Relaxed point defects in YSc2N3 (C2/m)

Each is one defect in a periodic cell, named by the atoms that it adds and removes. Nearby atoms may have rearranged, and its site needn't be the most stable one. Unless it was free, the lattice is the bulk crystal's, which may come from another functional.

N in place of one Y atom (N37Sc24Y11, charge -4), loosely relaxed in r2SCAN:
72
Lattice="8.525 -4.9239 0.0024 8.525 4.9239 0.0024 -3.7856 0 10.7056" pbc="T T T"
Sc 14.228 -0.014 0.026
Y 11.38 1.622 0.004
N 8.848 -2.057 0.711
N 6.592 3.323 1.349
N 3.805 -1.639 1.387
N 6.674 0.002 1.371
N 12.346 -0.027 1.395
N 3.721 1.562 1.363
N 9.461 1.637 1.385
N 6.43 -3.449 1.47
N 1.056 -0.12 1.452
N 9.592 -1.39 1.633
Sc 7.608 -4.89 2.579
Sc 7.632 -1.682 2.578
Sc 4.761 -0.045 2.64
Sc 1.871 1.506 2.623
Sc 13.243 -1.62 2.665
Sc 10.477 0.031 2.723
Sc 7.59 1.602 2.675
Sc 13.26 1.607 2.657
Sc 10.416 3.275 2.662
N 8.535 -3.34 3.887
N 5.706 1.591 3.925
N 5.701 -1.597 3.969
N 11.447 -1.58 4.004
N 2.801 -0.007 3.954
N 8.451 0.022 3.991
N 14.129 -0.031 4.007
N 11.395 1.596 4.036
N 8.531 3.278 3.953
Y 6.628 -3.297 5.335
Y 9.473 -1.662 5.32
Sc 6.636 -0.043 5.348
Sc 12.319 -0.02 5.343
Y 3.789 1.623 5.327
Y 6.633 3.272 5.334
Y 3.788 -1.658 5.359
Sc 0.945 -0.031 5.36
Y 9.465 1.629 5.365
N 4.723 -3.348 6.747
N 1.818 -1.578 6.67
N 7.563 -1.6 6.69
N -0.878 -0.023 6.68
N 4.813 0.011 6.704
N 10.44 -0.037 6.725
N 1.85 1.575 6.656
N 4.719 3.282 6.746
N 7.54 1.585 6.771
Sc 0.02 -1.636 8.034
Sc 11.371 -1.633 8.019
Sc 2.825 -0.007 8.019
Sc 8.528 -0.046 8.036
Sc -0.009 1.596 8.018
Sc 5.676 1.599 8.006
Sc 5.664 -4.902 8.085
Sc 5.613 -1.7 8.097
Sc 11.417 1.561 8.084
N 3.713 -1.562 9.065
N 6.764 -3.4 9.184
N 12.197 -0.097 9.227
N 9.442 -1.641 9.299
N 0.922 -0.037 9.301
N 6.555 -0.022 9.334
N 3.792 1.589 9.301
N 9.512 1.575 9.306
N 6.672 3.328 9.322
Y 2.101 -1.758 10.697
Y 7.42 -1.742 10.69
Sc -0.97 -0.017 10.673
Sc 4.744 -0.003 10.686
Y 1.877 1.625 10.687
Y 4.74 3.361 10.695

N in place of one Y atom (N37Sc24Y11, charge -1, atomic moments summing to 0.7 μB), relaxed in r2SCAN:
72
Lattice="8.525 -4.9239 0.0024 8.525 4.9239 0.0024 -3.7856 0 10.7056" pbc="T T T"
Y 5.805 -1.708 0.014
Y 11.243 -1.708 0.018
Sc 2.825 0.016 0.018
Y 5.691 1.65 0.007
Y 11.372 1.652 0.017
Y 8.573 3.299 0.083
Sc 14.098 0.01 0.184
N 3.798 -1.599 1.406
N 6.703 -0.009 1.39
N 12.354 -0.006 1.391
N 3.747 1.59 1.391
N 9.457 1.629 1.396
N 6.609 3.376 1.364
N 6.486 -3.366 1.487
N 9.489 -1.502 1.493
N 1.076 -0.082 1.495
Sc 7.62 -4.867 2.611
Sc 10.37 -3.322 2.608
Sc 7.636 -1.637 2.627
Sc 4.733 -3.284 2.712
Sc 1.914 -1.609 2.693
Sc 13.241 -1.619 2.723
Sc 4.757 -0.008 2.664
Sc 10.416 0.002 2.695
Sc 7.595 1.601 2.702
N 5.718 1.628 3.933
N 8.559 -3.324 3.953
N 5.714 -1.584 3.986
N 11.431 -1.559 3.989
N 2.805 0.005 4.012
N 8.48 0.027 3.972
N 14.143 0.002 4.021
N 11.412 1.604 4.02
N 8.557 3.326 3.989
Y 6.649 -3.252 5.33
Y 9.482 -1.624 5.346
Sc 0.966 0.006 5.323
Y 3.802 1.649 5.337
Y 6.65 3.29 5.34
Y 3.81 -1.619 5.353
Sc 6.648 -0.007 5.399
Sc 12.327 0.013 5.375
Y 9.481 1.653 5.364
N 7.577 -1.563 6.718
N -0.874 0.007 6.732
N 4.827 0.04 6.72
N 1.89 1.636 6.72
N 4.726 -3.312 6.811
N 1.874 -1.592 6.755
N 10.476 0.012 6.757
N 7.563 1.612 6.779
N 4.725 3.344 6.789
Sc 2.843 -3.165 8.002
Sc 2.857 0.024 8.048
Sc -2.66 0.051 7.993
Sc 0.032 1.622 8.039
Sc 5.687 1.63 8.034
Sc 2.813 3.226 7.975
Sc 0.036 -1.605 8.055
Sc 5.664 -1.647 8.091
Sc 8.557 -0.002 8.055
N 6.778 -3.335 9.205
N 3.792 -1.45 9.21
N 12.203 -0.074 9.218
N 9.519 -1.585 9.329
N 0.93 0.002 9.319
N 3.821 1.645 9.321
N 9.539 1.605 9.332
N 6.664 3.369 9.343
N 6.577 -0.005 9.355
N 4.148 -4.147 9.949
Sc 4.751 -0.051 10.704

N in place of one Y atom (N37Sc24Y11, charge -3, atomic moments summing to 0.7 μB), loosely relaxed in r2SCAN:
72
Lattice="8.525 -4.9239 0.0024 8.525 4.9239 0.0024 -3.7856 0 10.7056" pbc="T T T"
Sc 14.256 -0.01 0.004
N 8.875 -2.146 0.744
N 6.595 3.331 1.347
N 3.796 -1.638 1.386
N 6.684 -0.018 1.37
N 12.329 -0.029 1.394
N 3.726 1.565 1.359
N 9.457 1.628 1.383
N 6.448 -3.404 1.479
N 1.052 -0.124 1.454
N 9.566 -1.416 1.583
Sc 7.613 -4.888 2.581
Sc 4.732 -0.032 2.645
Sc 1.866 1.505 2.615
Sc 7.529 -1.671 2.669
Sc 13.249 -1.62 2.67
Sc 10.479 0.039 2.716
Sc 7.592 1.598 2.673
Sc 13.254 1.602 2.662
Sc 10.414 3.277 2.658
N 8.532 -3.325 3.884
N 2.804 -0.005 3.947
N 5.705 1.594 3.918
N 5.712 -1.601 3.964
N 11.438 -1.579 3.994
N 8.457 0 3.966
N 14.127 -0.031 4.006
N 11.391 1.583 4.022
N 8.53 3.283 3.956
Y 9.473 -1.667 5.322
Sc 12.316 -0.025 5.342
Y 3.787 1.625 5.324
Y 6.632 3.271 5.331
Y 6.626 -3.31 5.357
Y 3.784 -1.657 5.361
Sc 0.944 -0.035 5.36
Sc 6.626 -0.036 5.376
Y 9.465 1.633 5.361
N 4.721 -3.347 6.744
N 1.825 -1.583 6.668
N 7.561 -1.595 6.692
N -0.874 -0.022 6.685
N 4.814 0.012 6.699
N 10.436 -0.036 6.727
N 1.853 1.575 6.663
N 7.541 1.574 6.765
N 4.718 3.282 6.752
Sc 0.018 -1.633 8.036
Sc 11.375 -1.63 8.016
Sc 2.829 -0.009 8.019
Sc 8.541 -0.032 8.019
Sc 0 1.584 8.009
Sc 5.671 1.606 8.006
Sc 5.651 -4.9 8.094
Sc 5.626 -1.696 8.093
Sc 11.422 1.573 8.085
N 3.722 -1.556 9.084
N 6.766 -3.37 9.197
N 12.196 -0.091 9.237
N 9.458 -1.635 9.312
N 0.917 -0.032 9.298
N 6.542 -0.041 9.348
N 3.802 1.582 9.307
N 9.51 1.58 9.302
N 6.67 3.33 9.315
Y 7.523 -1.724 10.648
Y 2.065 -1.743 10.69
Sc -0.979 -0.007 10.677
Sc 4.735 -0.009 10.668
Y 1.899 1.616 10.688
Y 7.589 1.625 10.704
Y 4.744 3.354 10.701

N in place of one Sc atom (N37Sc23Y12, charge +2), loosely relaxed in r2SCAN:
72
Lattice="8.525 -4.9239 0.0024 8.525 4.9239 0.0024 -3.7856 0 10.7056" pbc="T T T"
Sc 2.854 -0.018 0.049
Y 5.712 1.697 0.047
Y 8.469 3.285 0.037
N 6.515 3.505 1.293
N 6.606 -3.244 1.409
N 9.494 -1.677 1.394
N 3.754 -1.592 1.374
N 0.995 -0.042 1.396
N 12.313 0.039 1.393
N 3.807 1.579 1.405
N 7.068 0.19 1.577
N 9.107 1.368 1.577
N 8.144 0.674 2.262
Sc 10.413 -3.276 2.682
Sc 7.578 -1.798 2.683
Sc 10.589 -0.076 2.678
Sc 13.25 1.642 2.69
Sc 4.812 3.27 2.69
Sc 7.566 4.86 2.688
Sc 1.881 -1.512 2.779
Sc 4.69 0.065 2.798
N 8.408 0.223 3.518
N 8.541 -3.246 3.967
N 5.715 -1.588 3.961
N 11.356 -1.566 3.983
N 2.809 0.013 3.969
N 14.162 -0.006 3.967
N 11.386 1.599 3.96
N 5.549 1.582 4.054
N 8.655 3.513 4.07
Y 9.439 1.695 5.284
Y 6.639 3.252 5.287
Y 6.619 -3.287 5.368
Y 3.774 -1.653 5.382
Y 9.479 -1.672 5.414
Sc 0.923 0.019 5.397
Sc 6.498 0.037 5.361
Sc 12.315 0.006 5.37
Y 3.745 1.675 5.404
N 1.854 -1.593 6.75
N 7.542 -1.544 6.709
N 4.781 0.006 6.732
N 10.437 0.032 6.726
N 7.545 1.587 6.708
N 4.697 -3.318 6.756
N -0.907 0.009 6.768
N 1.829 1.652 6.766
N 4.704 3.347 6.763
Sc -0.018 -1.602 8.018
Sc 5.697 -1.644 8.002
Sc 2.812 0.006 8.04
Sc 8.506 0.017 7.992
Sc 11.346 1.614 8.015
Sc 5.673 1.656 8.017
Sc 5.689 4.912 8.033
Sc 11.356 -1.588 8.052
Sc -0.006 1.603 8.075
N 6.653 -3.309 9.305
N 3.808 -1.58 9.325
N 9.509 -1.59 9.334
N 6.575 0.01 9.329
N 12.249 -0.003 9.333
N 3.829 1.572 9.333
N 9.465 1.657 9.347
N 6.634 3.31 9.345
N 0.924 0.022 9.356
Sc 4.778 -0.068 10.509
Y 4.747 -3.301 10.705
Y 1.876 -1.665 10.689
Y 7.597 -1.66 10.706
Sc 10.408 0.008 10.702
Y 7.598 1.652 10.681

N in place of one Sc atom (N37Sc23Y12, charge -2, atomic moments summing to 1.4 μB), loosely relaxed in r2SCAN:
72
Lattice="8.525 -4.9239 0.0024 8.525 4.9239 0.0024 -3.7856 0 10.7056" pbc="T T T"
Y 11.315 -1.603 0.02
Sc 2.84 0.002 0.042
Y 5.739 1.621 0.017
Y 11.316 1.627 0.01
Y 8.536 3.22 0.005
Y 8.552 -3.269 0.071
Y 5.678 -1.61 0.069
N 6.62 -3.292 1.379
N 3.775 -1.577 1.378
N 1.016 0.019 1.369
N 12.359 0.009 1.402
N 3.772 1.614 1.399
N 6.619 3.318 1.399
N 9.549 -1.728 1.6
N 6.512 0.018 1.569
N 9.531 1.731 1.552
Sc 7.598 -1.552 2.641
Sc 1.893 -1.622 2.693
Sc 13.262 -1.6 2.673
Sc -0.943 -0.005 2.703
Sc 4.741 0.022 2.704
Sc 10.383 0.015 2.652
Sc 1.907 1.622 2.692
Sc 7.592 1.601 2.653
Sc 13.253 1.617 2.698
N 14.186 0.018 3.936
N 8.549 -3.364 4.013
N 5.711 -1.596 4.018
N 11.441 -1.581 4.019
N 2.794 0.007 4.044
N 8.468 0.009 3.979
N 5.712 1.613 4.027
N 11.435 1.621 3.988
N 8.553 3.37 3.98
Y 6.638 -3.268 5.349
Y 9.482 -1.638 5.342
Sc 0.957 0.016 5.342
Sc 6.641 0.026 5.331
Y 3.798 -1.633 5.379
Sc 12.321 0 5.356
Y 3.802 1.67 5.359
Y 9.473 1.664 5.352
Y 6.64 3.29 5.379
N 4.726 -3.344 6.747
N 1.848 -1.59 6.74
N 7.566 -1.606 6.736
N 10.485 0.017 6.686
N 1.85 1.6 6.744
N 7.572 1.626 6.712
N 4.735 3.38 6.724
N -0.906 0.013 6.792
N 4.794 0.009 6.794
Sc 5.684 -4.905 8.032
Sc 0.018 -1.599 8.04
Sc 5.79 -1.559 8.019
Sc 11.378 -1.604 8.046
Sc 8.54 0.015 8.039
Sc 2.825 0.113 8.013
Sc 11.339 1.547 7.988
Sc 0.004 1.632 8.051
Sc 5.68 1.589 8.073
N 3.705 -1.803 9.084
N 6.782 0.029 9.171
N 3.743 1.779 9.156
N 6.649 -3.282 9.334
N 9.507 -1.586 9.336
N 0.937 0.012 9.324
N 9.52 1.602 9.339
N 6.669 3.333 9.348
N 12.261 0.016 9.352
N 4.188 -0.94 9.911
Sc 10.431 0.012 10.691

N in place of one Sc atom (N37Sc23Y12, charge -4), loosely relaxed in r2SCAN:
72
Lattice="8.525 -4.9239 0.0024 8.525 4.9239 0.0024 -3.7856 0 10.7056" pbc="T T T"
Y 8.524 -3.237 0.019
Y 5.787 -1.596 0.001
Y 11.279 -1.58 0.015
Sc 2.855 0.009 0.047
Y 5.75 1.628 0.018
Y 11.346 1.648 0.009
Y 8.533 3.25 0.005
N 6.617 -3.298 1.378
N 3.795 -1.563 1.383
N 1.032 0.026 1.378
N 12.361 0.014 1.407
N 3.772 1.621 1.394
N 6.617 3.325 1.398
N 9.56 -1.701 1.628
N 6.524 0.049 1.592
N 9.538 1.737 1.558
Sc 7.613 -1.542 2.635
Sc 7.582 -4.915 2.706
Sc 4.742 -3.286 2.681
Sc 1.897 -1.614 2.694
Sc 13.261 -1.597 2.675
Sc 4.755 0.016 2.695
Sc 10.393 0.024 2.658
Sc 1.901 1.625 2.683
Sc 7.597 1.607 2.658
N 14.196 0.019 3.927
N 8.544 -3.363 4.004
N 5.705 -1.594 4.02
N 11.446 -1.587 4.014
N 8.467 0.012 3.981
N 5.706 1.621 4.032
N 11.435 1.626 3.985
N 8.547 3.371 3.973
N 2.796 0.009 4.055
Y 9.481 -1.645 5.35
Y 6.634 -3.257 5.37
Y 3.797 -1.639 5.385
Sc 0.965 0.014 5.361
Sc 6.646 0.015 5.369
Sc 12.316 0.002 5.367
Y 3.801 1.667 5.368
Y 9.475 1.659 5.359
Y 6.638 3.288 5.377
N 4.723 -3.392 6.704
N 1.813 -1.588 6.702
N 7.571 -1.6 6.73
N 10.481 -0.012 6.655
N 1.854 1.594 6.749
N 7.567 1.623 6.703
N 4.736 3.373 6.727
N -0.909 0.014 6.791
N 4.783 0.015 6.799
Sc 5.68 -4.906 8.03
Sc 0.02 -1.596 8.044
Sc 11.375 -1.614 8.048
Sc 8.524 0.011 8.048
Sc 11.328 1.551 7.984
Sc 8.522 -3.274 8.059
Sc 5.649 -1.546 8.126
Sc 2.866 0.053 8.06
Sc 5.672 1.589 8.099
N 3.632 -1.9 9.002
N 6.813 0.086 9.191
N 3.764 1.806 9.187
N 6.652 -3.292 9.336
N 9.489 -1.597 9.331
N 0.941 0.014 9.322
N 12.248 -0.016 9.347
N 9.501 1.58 9.334
N 6.675 3.344 9.349
N 4.239 -1.044 9.86
Sc 10.426 0.017 10.681

N in place of one Sc atom (N37Sc23Y12, charge -1, atomic moments summing to 0.7 μB), relaxed in r2SCAN:
72
Lattice="8.525 -4.9239 0.0024 8.525 4.9239 0.0024 -3.7856 0 10.7056" pbc="T T T"
Y 11.319 -1.612 0.018
Sc 2.826 0.005 0.031
Y 5.734 1.62 0.01
Y 11.288 1.618 0.022
Y 8.529 3.212 0.002
Y 8.56 -3.293 0.094
Y 5.602 -1.624 0.115
N 6.62 -3.294 1.382
N 3.755 -1.589 1.387
N 1.01 0.012 1.372
N 12.355 0.008 1.399
N 3.773 1.608 1.4
N 6.617 3.318 1.402
N 6.521 -0.009 1.524
N 9.545 -1.734 1.6
N 9.528 1.73 1.555
Sc 7.594 -1.565 2.64
Sc 1.888 -1.618 2.699
Sc 13.262 -1.608 2.669
Sc 4.731 0.021 2.707
Sc 10.38 0.008 2.656
Sc 1.909 1.619 2.694
Sc 7.606 1.604 2.651
Sc 13.242 1.605 2.713
Sc 7.58 4.913 2.705
N 14.172 0.015 3.949
N 8.55 -3.361 4.009
N 5.714 -1.593 4.01
N 11.443 -1.574 4.02
N 2.799 0.005 4.03
N 8.469 0.01 3.972
N 5.715 1.601 4.004
N 11.433 1.615 3.996
N 8.553 3.368 3.978
Y 6.643 -3.276 5.334
Y 9.486 -1.637 5.335
Sc 0.952 0.016 5.339
Sc 6.643 0.031 5.307
Sc 12.314 -0.005 5.345
Y 3.8 -1.632 5.383
Y 3.802 1.671 5.35
Y 9.473 1.671 5.353
Y 6.64 3.29 5.38
N 7.583 -1.603 6.731
N 10.486 0.032 6.71
N 1.846 1.603 6.735
N 7.571 1.622 6.72
N 4.731 3.385 6.723
N 4.733 -3.295 6.798
N 1.862 -1.588 6.756
N -0.9 0.014 6.786
N 4.793 0.007 6.796
Sc 5.685 -4.906 8.039
Sc 0.016 -1.606 8.04
Sc 5.856 -1.58 7.955
Sc 11.377 -1.597 8.045
Sc 8.546 0.012 8.03
Sc 2.801 0.142 7.984
Sc 11.338 1.547 7.992
Sc 0.012 1.622 8.045
Sc 5.675 1.592 8.056
N 3.736 1.772 9.143
N 3.736 -1.705 9.165
N 6.752 0.006 9.168
N 6.651 -3.29 9.334
N 9.504 -1.58 9.335
N 0.941 0.009 9.324
N 9.526 1.617 9.337
N 6.665 3.331 9.348
N 12.264 0.026 9.354
N 4.275 -0.905 9.917
Sc 10.426 0.007 10.701

N in place of one Sc atom (N37Sc23Y12, charge -3, atomic moments summing to 0.7 μB), loosely relaxed in r2SCAN:
72
Lattice="8.525 -4.9239 0.0024 8.525 4.9239 0.0024 -3.7856 0 10.7056" pbc="T T T"
Y 8.527 -3.219 0.029
Y 11.316 -1.603 0.022
Sc 2.837 0.012 0.044
Y 5.764 1.612 0.014
Y 11.31 1.633 0.014
Y 5.686 -1.609 0.059
N 6.615 -3.294 1.374
N 3.777 -1.572 1.381
N 1.024 0.033 1.372
N 12.361 0.011 1.403
N 3.778 1.616 1.399
N 6.617 3.321 1.398
N 9.563 -1.706 1.616
N 6.515 0.023 1.576
N 9.532 1.732 1.555
Sc 7.607 -1.547 2.638
Sc 1.89 -1.615 2.693
Sc 13.266 -1.603 2.673
Sc -0.937 0.005 2.699
Sc 4.745 0.024 2.705
Sc 10.389 0.016 2.659
Sc 1.899 1.623 2.685
Sc 7.604 1.608 2.654
Sc 13.254 1.62 2.697
N 14.19 0.02 3.935
N 8.546 -3.362 4.005
N 5.709 -1.595 4.018
N 11.447 -1.582 4.025
N 2.795 0.008 4.049
N 8.466 0.01 3.982
N 5.708 1.614 4.028
N 11.436 1.624 3.988
N 8.546 3.367 3.968
Y 9.486 -1.645 5.347
Sc 6.647 0.025 5.338
Y 6.641 -3.268 5.35
Y 3.798 -1.635 5.381
Sc 0.968 0.012 5.362
Sc 12.32 -0.004 5.361
Y 3.799 1.663 5.37
Y 9.476 1.663 5.359
Y 6.643 3.288 5.377
N 4.729 -3.353 6.735
N 1.825 -1.588 6.711
N 7.56 -1.603 6.733
N 10.481 0.004 6.674
N 7.57 1.623 6.71
N 4.739 3.377 6.721
N -0.91 0.014 6.79
N 4.794 0.009 6.803
N 1.85 1.596 6.751
Sc 5.684 -4.904 8.03
Sc 0.019 -1.603 8.042
Sc 5.775 -1.562 8.03
Sc 11.376 -1.61 8.049
Sc 8.538 0.013 8.042
Sc 11.34 1.549 7.988
Sc 2.867 0.056 8.061
Sc 0.02 1.627 8.056
Sc 5.668 1.595 8.086
N 3.68 -1.86 9.043
N 6.782 0.03 9.181
N 3.773 1.817 9.175
N 6.651 -3.282 9.335
N 9.501 -1.593 9.332
N 0.934 0.01 9.321
N 9.507 1.598 9.333
N 6.674 3.341 9.348
N 12.25 -0.002 9.351
N 4.131 -0.959 9.881
Sc 10.434 0.014 10.69
Y 4.748 3.256 10.705

Y in place of one N atom (N35Sc24Y13, charge +4), loosely relaxed in r2SCAN:
72
Lattice="8.525 -4.9239 0.0024 8.525 4.9239 0.0024 -3.7856 0 10.7056" pbc="T T T"
N 6.681 -0.033 1.336
N 6.605 -3.362 1.404
N 3.783 -1.615 1.376
N 1.014 0.002 1.364
N 12.384 -0.017 1.393
N 3.761 1.567 1.367
N 9.511 1.691 1.4
N 6.613 3.311 1.387
Y 8.723 -0.216 1.827
Sc 1.931 -1.621 2.649
Sc 4.728 -0.022 2.661
Sc 1.957 1.484 2.697
Sc 13.302 1.606 2.679
Sc 4.775 3.258 2.684
Sc 7.59 4.895 2.669
Sc 7.453 1.878 2.759
Sc 7.318 -1.981 2.872
Sc 10.939 0.052 2.906
N 8.53 -3.367 3.937
N 2.811 -0.011 3.939
N 8.491 -0.049 3.931
N 5.712 1.601 3.938
N 5.672 -1.65 3.966
N 11.464 -1.617 3.981
N 14.171 -0.018 3.971
N 11.475 1.621 4.007
N 8.538 3.317 3.953
Y 9.493 -1.68 5.326
Sc 0.941 -0.035 5.347
Y 9.485 1.627 5.338
Y 6.628 -3.356 5.432
Y 3.798 -1.658 5.386
Sc 6.635 -0.022 5.383
Y 3.802 1.612 5.353
Y 6.642 3.286 5.368
Sc 12.387 -0.027 5.482
N 4.725 -3.357 6.748
N 1.841 -1.595 6.692
N 7.566 -1.614 6.711
N -0.887 -0.023 6.738
N 4.85 -0.007 6.689
N 10.476 -0.023 6.725
N 1.853 1.565 6.702
N 7.566 1.568 6.723
N 4.731 3.321 6.747
Sc 2.711 -0.018 7.917
Sc 5.738 1.664 7.908
Sc 5.726 -1.69 7.953
Sc 11.365 -1.628 8.004
Sc 8.561 -0.016 7.987
Sc 0.007 1.591 8.015
Sc 11.361 1.586 8.026
Sc 8.526 3.282 8.025
Sc 5.723 4.892 8.06
N 3.804 -1.633 9.203
N 3.775 1.63 9.189
N 6.669 -3.342 9.303
N 9.503 -1.614 9.317
N 0.917 -0.021 9.288
N 6.577 -0.028 9.286
N 12.261 -0.005 9.326
N 9.518 1.566 9.3
N 6.672 3.308 9.291
Sc 4.649 0.044 10.045
Y 4.736 -3.353 10.648
Y 7.644 -1.666 10.639
Y 1.9 -1.672 10.676
Sc -0.923 -0.016 10.695
Sc 10.434 -0.022 10.667
Y 1.895 1.628 10.676
Y 7.597 1.626 10.676
Y 4.753 3.262 10.677

Y in place of one N atom (N35Sc24Y13, charge +6), loosely relaxed in r2SCAN:
72
Lattice="8.525 -4.9239 0.0024 8.525 4.9239 0.0024 -3.7856 0 10.7056" pbc="T T T"
N 6.6 -3.351 1.389
N 3.647 -1.554 1.389
N 9.444 -1.62 1.423
N 6.657 -0.001 1.384
N 12.344 -0.004 1.399
N 3.658 1.581 1.42
N 9.448 1.611 1.429
N 6.6 3.335 1.391
Y 2.256 0.018 1.775
Sc 7.546 -1.618 2.684
Sc 13.261 -1.587 2.673
Sc 4.946 -0.003 2.75
Sc 10.406 0.004 2.66
Sc 7.555 1.628 2.676
Sc 13.267 1.58 2.678
Sc 15.878 0 2.765
Sc 10.365 -2.786 2.943
Sc 10.37 2.806 2.943
N 8.553 -3.333 3.901
N 5.698 -1.601 3.949
N 2.718 -0.001 3.869
N 14.152 0 3.942
N 8.552 3.332 3.897
N 11.391 -1.506 4.04
N 8.459 -0.01 3.987
N 11.396 1.511 4.019
N 5.703 1.591 3.961
Sc 0.914 -0.003 5.29
Y 6.611 -3.277 5.377
Y 3.794 -1.647 5.378
Y 9.421 -1.585 5.443
Sc 6.636 0.003 5.363
Sc 12.308 -0.004 5.432
Y 3.795 1.642 5.367
Y 9.423 1.58 5.441
Y 6.613 3.269 5.383
N 4.696 -3.32 6.736
N 1.873 -1.615 6.72
N -0.88 0.002 6.688
N 4.775 -0.006 6.74
N 1.873 1.602 6.727
N 4.692 3.326 6.726
N 7.532 -1.606 6.767
N 10.472 0.002 6.763
N 7.537 1.598 6.75
Sc 8.569 -3.245 7.901
Sc 8.566 3.237 7.909
Sc 5.67 -1.583 8.01
Sc 11.335 -1.612 8.028
Sc 2.828 0.002 7.969
Sc 14.126 0.002 7.979
Sc 5.677 1.582 8.013
Sc 11.343 1.605 8.023
Sc 8.505 -0.006 8.087
N 0.985 -0.009 9.199
N 6.631 -3.361 9.318
N 3.811 -1.601 9.348
N 9.488 -1.604 9.31
N 6.553 0.002 9.332
N 12.276 -0.007 9.344
N 3.811 1.602 9.347
N 9.487 1.6 9.312
N 6.632 3.337 9.295
Sc -0.791 -0.017 10.053
Y 4.642 -3.188 10.599
Y 4.646 3.188 10.602
Y 1.866 -1.65 10.7
Y 7.559 -1.645 10.683
Sc 4.713 -0.003 10.68
Sc 10.404 0.001 10.699
Y 1.864 1.644 10.696
Y 7.561 1.644 10.684

Y in place of one N atom (N35Sc24Y13, charge +5, atomic moments summing to 0.6 μB), loosely relaxed in r2SCAN:
72
Lattice="8.525 -4.9239 0.0024 8.525 4.9239 0.0024 -3.7856 0 10.7056" pbc="T T T"
N 6.758 -0.045 1.329
N 6.619 -3.335 1.411
N 3.783 -1.615 1.378
N 1.013 -0.004 1.364
N 12.371 -0.023 1.396
N 3.761 1.564 1.368
N 9.502 1.618 1.409
N 6.617 3.301 1.386
Y 8.817 -0.349 1.77
Sc 1.929 -1.621 2.654
Sc 4.717 -0.022 2.669
Sc 1.975 1.467 2.712
Sc 13.302 1.613 2.68
Sc 7.47 1.829 2.745
Sc 4.773 3.26 2.677
Sc 7.596 4.897 2.661
Sc 7.271 -1.943 2.904
Sc 10.945 0.108 2.938
N 8.529 -3.342 3.916
N 11.422 -1.633 3.932
N 8.516 -0.059 3.872
N 2.81 -0.016 3.935
N 5.72 1.594 3.933
N 8.542 3.311 3.946
N 5.652 -1.642 3.981
N 14.158 -0.015 3.971
N 11.482 1.646 4.024
Y 9.487 -1.676 5.317
Sc 0.933 -0.036 5.348
Y 9.479 1.631 5.338
Y 6.624 -3.354 5.438
Y 3.795 -1.645 5.403
Sc 6.624 -0.014 5.401
Y 3.803 1.625 5.356
Y 6.642 3.287 5.354
Sc 12.394 -0.011 5.495
N 1.839 -1.595 6.7
N 7.563 -1.604 6.711
N -0.883 -0.02 6.732
N 4.844 0.003 6.693
N 10.474 -0.017 6.726
N 1.851 1.571 6.7
N 7.564 1.568 6.723
N 4.726 3.325 6.739
N 4.719 -3.356 6.752
Sc 2.699 -0.007 7.912
Sc 5.738 1.682 7.91
Sc 5.729 -1.68 7.969
Sc 11.359 -1.622 8.001
Sc 8.561 -0.012 7.985
Sc 0.007 1.585 8.008
Sc 11.351 1.589 8.023
Sc 8.526 3.28 8.028
Sc 5.725 4.891 8.059
N 3.817 -1.626 9.238
N 3.763 1.653 9.177
N 6.668 -3.34 9.304
N 9.503 -1.607 9.323
N 0.915 -0.017 9.291
N 6.56 -0.039 9.312
N 12.268 -0.006 9.341
N 9.517 1.567 9.304
N 6.665 3.302 9.288
Sc 4.616 0.092 10.036
Y 4.727 -3.369 10.625
Y 7.669 -1.68 10.621
Y 1.903 -1.67 10.678
Sc -0.927 -0.021 10.699
Sc 10.433 -0.024 10.671
Y 1.895 1.623 10.682
Y 7.593 1.62 10.679
Y 4.755 3.258 10.685

Sc in place of one N atom (N35Sc25Y12, charge +4), loosely relaxed in r2SCAN:
72
Lattice="8.525 -4.9239 0.0024 8.525 4.9239 0.0024 -3.7856 0 10.7056" pbc="T T T"
N 6.598 -3.35 1.381
N 3.743 -1.632 1.404
N 9.426 -1.586 1.411
N 6.678 -0.001 1.393
N 12.344 -0.004 1.383
N 3.739 1.627 1.396
N 9.421 1.581 1.418
N 6.596 3.335 1.388
Sc 2.718 -0.002 1.898
Sc 7.57 -1.626 2.693
Sc 13.248 -1.589 2.658
Sc 10.396 -0.003 2.672
Sc 15.964 -0.008 2.721
Sc 7.571 1.628 2.686
Sc 13.255 1.586 2.666
Sc 10.265 -2.918 2.843
Sc 5.088 -0.006 2.788
Sc 10.266 2.917 2.855
N 2.697 0 3.907
N 14.15 -0.001 3.937
N 8.508 3.294 3.942
N 8.519 -3.287 3.961
N 5.718 -1.602 3.964
N 11.342 -1.565 3.979
N 8.455 -0.004 3.989
N 5.716 1.591 3.974
N 11.35 1.562 3.967
Sc 0.903 -0.002 5.327
Y 3.772 1.638 5.348
Y 6.599 -3.281 5.363
Y 3.774 -1.643 5.354
Y 9.428 -1.599 5.422
Sc 6.643 0.002 5.424
Sc 12.279 -0.004 5.386
Y 9.428 1.595 5.43
Y 6.602 3.272 5.373
N 4.663 -3.331 6.716
N 1.863 -1.603 6.726
N -0.888 0.002 6.679
N 4.76 -0.005 6.729
N 1.861 1.597 6.735
N 7.53 1.588 6.747
N 4.662 3.338 6.704
N 7.525 -1.594 6.761
N 10.459 0.003 6.756
Sc 8.544 -3.256 7.927
Sc 8.54 3.257 7.937
Sc 5.658 -1.595 8.021
Sc 11.338 -1.613 8.031
Sc 2.824 0.005 7.998
Sc 14.102 0.004 7.956
Sc 5.66 1.601 8.031
Sc 11.342 1.608 8.028
Sc 8.504 -0.002 8.083
N 6.624 -3.327 9.246
N 0.904 -0.01 9.242
N 6.631 3.318 9.231
N 9.482 -1.6 9.308
N 6.554 0.002 9.332
N 12.268 -0.005 9.328
N 3.82 1.609 9.339
N 9.481 1.595 9.314
N 3.811 -1.603 9.351
Sc -0.942 0.004 10.13
Y 4.698 -3.255 10.661
Y 1.873 -1.648 10.688
Y 7.556 -1.642 10.686
Sc 4.711 0 10.677
Sc 10.407 0.007 10.704
Y 1.87 1.65 10.686
Y 7.554 1.65 10.688
Y 4.7 3.266 10.675
